Relaxed structures: Fm-3m SrCl2(111) on P-3m1 BaMg2Sb2(0001)

7 cells of SrCl2(111) on 7 of BaMg2Sb2(0001), with [1-32] along [5-4-10]; the film is strained by −3.0% and −3.0% in the plane and +4.2% along its normal. The learned potential PET-MAD placed the film on the substrate, for up to three pairs of terminations. DFT then relaxed up to 6 Å on each side of the interface, with the rest of the substrate held and the rest of the film rigid, and the same atoms of each slab alone.

The interface (21 Ba, 70 Cl, 42 Mg, 42 Sb and 35 Sr atoms), relaxed in r2SCAN+rVV10:
210
Lattice="-2.3879 12.4081 0 -9.5518 -8.2721 0 0 0 57.6" pbc="T T F"
Mg -9.556 -2.755 6.839
Mg -4.78 -2.755 6.839
Mg -7.168 1.381 6.839
Mg -2.392 1.381 6.839
Mg -9.556 5.517 6.839
Mg -4.78 5.517 6.839
Mg -2.392 9.653 6.839
Sb -9.554 -5.514 7.372
Sb -7.166 -1.378 7.372
Sb -2.39 -1.378 7.372
Sb -9.554 2.758 7.372
Sb -4.778 2.758 7.372
Sb -7.166 6.894 7.372
Sb -2.39 6.894 7.372
Ba -9.55 -8.269 9.677
Ba -7.162 -4.133 9.677
Ba -9.55 0.003 9.677
Ba -4.774 0.003 9.677
Ba -7.162 4.139 9.677
Ba -2.387 4.139 9.677
Ba -4.774 8.275 9.677
Sb -9.552 -2.757 11.859
Sb -4.776 -2.757 11.859
Sb -7.164 1.379 11.859
Sb -2.388 1.379 11.859
Sb -9.552 5.515 11.859
Sb -4.776 5.515 11.859
Sb -2.388 9.651 11.859
Mg -9.552 -5.515 12.736
Mg -7.164 -1.379 12.736
Mg -2.388 -1.379 12.736
Mg -9.552 2.757 12.736
Mg -4.776 2.757 12.736
Mg -7.164 6.893 12.736
Mg -2.388 6.893 12.736
Mg -9.552 -2.757 14.755
Mg -4.776 -2.757 14.755
Mg -7.164 1.379 14.755
Mg -2.388 1.379 14.755
Mg -9.552 5.515 14.755
Mg -4.776 5.515 14.755
Mg -2.388 9.651 14.755
Sb -9.552 -5.515 15.632
Sb -7.164 -1.379 15.632
Sb -2.388 -1.379 15.632
Sb -9.552 2.757 15.632
Sb -4.776 2.757 15.632
Sb -7.164 6.893 15.632
Sb -2.388 6.893 15.632
Ba -7.164 -4.136 17.82
Ba -9.552 0 17.82
Ba -4.776 0 17.82
Ba 0 0 17.82
Ba -7.164 4.136 17.82
Ba -2.388 4.136 17.82
Ba -4.776 8.272 17.82
Sb -9.552 -2.757 20.008
Sb -4.776 -2.757 20.008
Sb -7.164 1.379 20.008
Sb -2.388 1.379 20.008
Sb -9.552 5.515 20.008
Sb -4.776 5.515 20.008
Sb -2.388 9.651 20.008
Mg -9.552 -5.515 20.885
Mg -7.164 -1.379 20.885
Mg -2.388 -1.379 20.885
Mg -9.552 2.757 20.885
Mg -4.776 2.757 20.885
Mg -7.164 6.893 20.885
Mg -2.388 6.893 20.885
Mg -9.552 -2.757 22.904
Mg -4.776 -2.757 22.904
Mg -7.164 1.379 22.904
Mg -2.388 1.379 22.904
Mg -9.552 5.515 22.904
Mg -4.776 5.515 22.904
Mg -2.388 9.651 22.904
Sb -9.552 -5.515 23.781
Sb -7.164 -1.379 23.781
Sb -2.388 -1.379 23.781
Sb -9.552 2.757 23.781
Sb -4.776 2.757 23.781
Sb -7.164 6.893 23.781
Sb -2.388 6.893 23.781
Ba -9.524 -0.001 25.947
Ba -9.549 -8.27 26.005
Ba -7.156 -4.15 25.966
Ba -4.768 -0.006 25.963
Ba -7.203 4.139 25.977
Ba -2.38 4.098 25.968
Ba -4.774 8.307 25.97
Sb -9.527 -2.852 28.233
Sb -4.823 5.55 28.183
Sb -9.576 5.55 28.224
Sb -2.275 9.633 28.191
Sb -4.723 -2.681 28.305
Sb -2.435 1.317 28.27
Sb -7.194 1.366 28.298
Mg -4.802 2.756 28.745
Mg -2.348 6.862 28.665
Mg -7.173 -1.394 28.772
Mg -7.233 6.983 28.854
Mg -9.62 -5.597 28.976
Mg -2.26 -1.456 28.984
Mg -9.497 2.83 28.982
Cl -9.011 3.359 31.541
Cl -3.945 10.102 31.543
Cl -5.814 -4.438 31.612
Cl -0.583 2.313 31.553
Cl -9.652 -1.245 31.749
Cl -5.111 0.51 31.692
Cl -4.439 5.164 31.906
Sr -4.211 -2.093 32.682
Sr -7.877 0.856 32.688
Sr -8.533 -3.823 32.764
Sr -3.421 2.614 32.841
Sr -11.666 3.843 32.812
Sr -7.187 5.546 32.871
Sr -2.781 7.377 32.881
Cl -6.858 -1.702 33.818
Cl -7.549 -6.452 33.882
Cl -2.405 0.088 33.883
Cl -10.665 1.315 33.858
Cl -6.236 2.982 33.879
Cl -1.679 4.769 33.897
Cl -5.515 7.821 33.865
Cl -7.91 0.841 35.84
Cl -8.542 -3.861 35.86
Cl -4.147 -2.074 35.85
Cl -3.468 2.646 35.866
Cl -11.642 3.826 35.884
Cl -7.192 5.596 35.869
Cl -2.772 7.357 35.867
Sr -7.548 -6.421 36.951
Sr -6.866 -1.694 36.951
Sr -2.431 0.078 36.951
Sr -10.618 1.26 36.951
Sr -6.183 3.033 36.951
Sr -1.749 4.805 36.951
Sr -5.501 7.759 36.951
Cl -5.842 -4.256 38.034
Cl -9.595 -1.301 38.034
Cl -5.16 0.471 38.034
Cl -0.725 2.244 38.034
Cl -8.912 3.425 38.034
Cl -4.478 5.198 38.034
Cl -3.796 9.925 38.034
Cl -7.547 -6.421 40.054
Cl -6.865 -1.694 40.054
Cl -2.43 0.078 40.054
Cl -10.618 1.26 40.054
Cl -6.183 3.033 40.054
Cl -1.748 4.805 40.054
Cl -5.501 7.76 40.054
Sr -5.842 -4.255 41.138
Sr -9.595 -1.3 41.138
Sr -5.16 0.472 41.138
Sr -0.725 2.245 41.138
Sr -8.912 3.426 41.138
Sr -4.478 5.199 41.138
Sr -3.795 9.926 41.138
Cl -8.571 -3.862 42.222
Cl -4.137 -2.089 42.222
Cl -7.889 0.865 42.222
Cl -3.454 2.638 42.222
Cl -11.642 3.819 42.222
Cl -7.207 5.592 42.222
Cl -2.772 7.365 42.222
Cl -5.842 -4.255 44.242
Cl -9.594 -1.3 44.242
Cl -5.16 0.472 44.242
Cl -0.725 2.245 44.242
Cl -8.912 3.426 44.242
Cl -4.477 5.199 44.242
Cl -3.795 9.926 44.242
Sr -8.571 -3.861 45.326
Sr -4.136 -2.088 45.326
Sr -7.889 0.866 45.326
Sr -3.454 2.639 45.326
Sr -11.642 3.82 45.326
Sr -7.207 5.593 45.326
Sr -2.772 7.365 45.326
Cl -7.548 -6.42 46.409
Cl -6.866 -1.693 46.409
Cl -2.431 0.08 46.409
Cl -10.618 1.262 46.409
Cl -6.184 3.034 46.409
Cl -1.749 4.807 46.409
Cl -5.501 7.761 46.409
Cl -8.569 -3.883 48.408
Cl -4.134 -2.11 48.408
Cl -7.886 0.844 48.408
Cl -3.452 2.617 48.408
Cl -11.639 3.798 48.408
Cl -7.204 5.571 48.408
Cl -2.769 7.344 48.408
Sr -7.545 -6.443 49.494
Sr -6.863 -1.716 49.494
Sr -2.428 0.056 49.494
Sr -10.615 1.238 49.494
Sr -6.181 3.01 49.494
Sr -1.746 4.783 49.494
Sr -5.498 7.737 49.494
Cl -5.839 -4.273 50.675
Cl -9.592 -1.319 50.675
Cl -5.157 0.454 50.675
Cl -0.722 2.226 50.675
Cl -8.909 3.408 50.675
Cl -4.475 5.181 50.675
Cl -3.792 9.907 50.675

The strained slab of Fm-3m SrCl2(111) alone (70 Cl and 35 Sr atoms), relaxed in r2SCAN+rVV10:
105
Lattice="-2.3879 12.4081 0 -9.5518 -8.2721 0 0 0 33.6" pbc="T T F"
Cl -5.824 -4.274 7.259
Cl -9.575 -1.321 7.26
Cl -5.14 0.449 7.264
Cl -0.708 2.225 7.258
Cl -8.893 3.407 7.26
Cl -4.459 5.178 7.264
Cl -3.776 9.905 7.262
Sr -8.555 -3.88 8.449
Sr -4.121 -2.106 8.449
Sr -11.624 3.802 8.448
Sr -7.873 0.848 8.454
Sr -3.436 2.618 8.453
Sr -7.19 5.575 8.452
Sr -2.755 7.346 8.452
Cl -7.53 -6.44 9.537
Cl -6.847 -1.714 9.537
Cl -2.41 0.057 9.539
Cl -10.602 1.241 9.538
Cl -6.165 3.013 9.539
Cl -1.73 4.786 9.538
Cl -5.483 7.739 9.539
Cl -8.555 -3.883 11.536
Cl -4.12 -2.107 11.536
Cl -7.873 0.846 11.535
Cl -3.438 2.619 11.536
Cl -11.624 3.802 11.537
Cl -7.189 5.574 11.534
Cl -2.755 7.346 11.535
Sr -7.531 -6.44 12.618
Sr -6.848 -1.713 12.618
Sr -2.414 0.059 12.618
Sr -10.601 1.241 12.618
Sr -6.166 3.014 12.618
Sr -1.731 4.786 12.618
Sr -5.484 7.74 12.618
Cl -5.825 -4.275 13.701
Cl -9.578 -1.32 13.701
Cl -5.143 0.452 13.701
Cl -0.708 2.225 13.701
Cl -8.895 3.407 13.701
Cl -4.461 5.179 13.701
Cl -3.778 9.906 13.701
Cl -7.53 -6.44 15.721
Cl -6.848 -1.713 15.721
Cl -2.413 0.059 15.721
Cl -10.6 1.241 15.721
Cl -6.166 3.014 15.721
Cl -1.731 4.786 15.721
Cl -5.483 7.74 15.721
Sr -5.825 -4.274 16.805
Sr -9.578 -1.319 16.805
Sr -5.143 0.453 16.805
Sr -0.708 2.226 16.805
Sr -8.895 3.407 16.805
Sr -4.46 5.18 16.805
Sr -3.778 9.907 16.805
Cl -8.554 -3.881 17.889
Cl -4.12 -2.108 17.889
Cl -7.872 0.846 17.889
Cl -3.437 2.619 17.889
Cl -11.624 3.8 17.889
Cl -7.19 5.573 17.889
Cl -2.755 7.346 17.889
Cl -5.825 -4.274 19.909
Cl -9.577 -1.319 19.909
Cl -5.142 0.453 19.909
Cl -0.708 2.226 19.909
Cl -8.895 3.407 19.909
Cl -4.46 5.18 19.909
Cl -3.778 9.907 19.909
Sr -8.554 -3.88 20.993
Sr -4.119 -2.107 20.993
Sr -7.872 0.847 20.993
Sr -3.437 2.62 20.993
Sr -11.624 3.801 20.993
Sr -7.19 5.574 20.993
Sr -2.755 7.347 20.993
Cl -7.531 -6.439 22.076
Cl -6.849 -1.712 22.076
Cl -2.414 0.061 22.076
Cl -10.601 1.243 22.076
Cl -6.166 3.015 22.076
Cl -1.732 4.788 22.076
Cl -5.484 7.742 22.076
Cl -8.552 -3.902 24.075
Cl -4.117 -2.129 24.075
Cl -7.869 0.825 24.075
Cl -3.434 2.598 24.075
Cl -11.622 3.78 24.075
Cl -7.187 5.552 24.075
Cl -2.752 7.325 24.075
Sr -7.528 -6.462 25.161
Sr -6.846 -1.735 25.161
Sr -2.411 0.037 25.161
Sr -10.598 1.219 25.161
Sr -6.163 2.991 25.161
Sr -1.729 4.764 25.161
Sr -5.481 7.718 25.161
Cl -5.822 -4.292 26.342
Cl -9.575 -1.338 26.342
Cl -5.14 0.435 26.342
Cl -0.705 2.207 26.342
Cl -8.892 3.389 26.342
Cl -4.457 5.162 26.342
Cl -3.775 9.888 26.342
